Relaxed point defects in V5Sn6Ni6 (Cm)

Each is one defect in a periodic cell, named by the atoms that it adds and removes. Nearby atoms may have rearranged, and its site needn't be the most stable one. Unless it was free, the lattice is the bulk crystal's, which may come from another functional.

One interstitial H atom (HNi18Sn18V15, net moment 4 μB), relaxed in r2SCAN with the lattice free:
52
Lattice="1.1949 -6.1802 6.6743 1.2052 6.182 6.6741 -11.8861 -0.0098 -6.6944" pbc="T T T"
V -9.425 -0.026 -3.406
Ni -7.107 0.016 -2.74
Ni -10.63 -2.111 -2.511
Ni -10.716 2.05 -2.533
Sn -4.82 -0.042 -1.659
Sn -8.297 1.991 -1.663
Sn -8.244 -2.001 -1.649
V -10.673 -2.084 0.001
V -3.54 -2.05 0.016
V -10.679 2.044 -0.006
V -3.552 2.038 -0.003
V -7.114 4.114 -0.009
Ni -8.394 -2.264 0.846
Ni -4.534 -0.009 0.85
Ni -8.386 2.247 0.852
Sn -9.259 -0.005 1.459
Sn -9.574 -4.31 1.586
Sn -6.028 -1.897 1.605
Sn -2.161 -0.004 1.578
Sn -6.015 1.89 1.589
Sn -9.593 4.278 1.599
V -4.794 4.12 3.248
V -4.767 -4.129 3.297
V -8.344 -2.086 3.27
V -1.192 -2.129 3.295
V -4.714 0.011 3.291
V -8.316 2.059 3.301
V -1.17 2.11 3.304
Ni -9.476 0.001 3.933
Ni -2.328 0.067 4.105
Ni -2.386 -4.176 4.172
Ni -5.929 -2.098 4.157
Ni -5.969 2.019 4.164
Ni -2.293 4.118 4.158
Sn 0.046 -4.19 5.046
Sn -3.522 -2.026 4.984
Sn -7.195 -0.038 5.011
Sn 0.025 -0.036 5.009
Sn -3.563 2.086 5
Sn 0.083 4.199 5.04
H -2.125 0.252 5.56
V -5.924 2.041 6.665
Ni -3.639 -2.253 7.487
Ni -6.9 -0.022 7.512
Ni 0.229 -0.026 7.534
Ni -3.637 2.256 7.524
Ni -0.087 3.943 7.524
Ni -0.07 -3.945 7.566
Sn -4.499 0.003 8.123
Sn -1.273 -1.899 8.278
Sn -1.255 1.882 8.27
V 0.08 -0.004 9.968
